Relaxed structures from a DFT study of the gas-phase protolysis GeH4 + HCOOH → GeH3OCHO + H2

They can include metastable forms and fragments. Learned potentials proposed many of the starting structures.

A free molecule (1 C, 1 Ge, 4 H and 2 O atoms, singlet), relaxed in ωB97X-D3(BJ):
8
pbc="F F F"
O -0.79 0.961 1.331
C -1.352 0.55 0.343
H -2.428 0.715 0.135
O -0.762 -0.148 -0.617
Ge 1.026 -0.45 -0.318
H 1.171 -1.271 0.962
H 1.391 -1.255 -1.569
H 1.743 0.898 -0.266
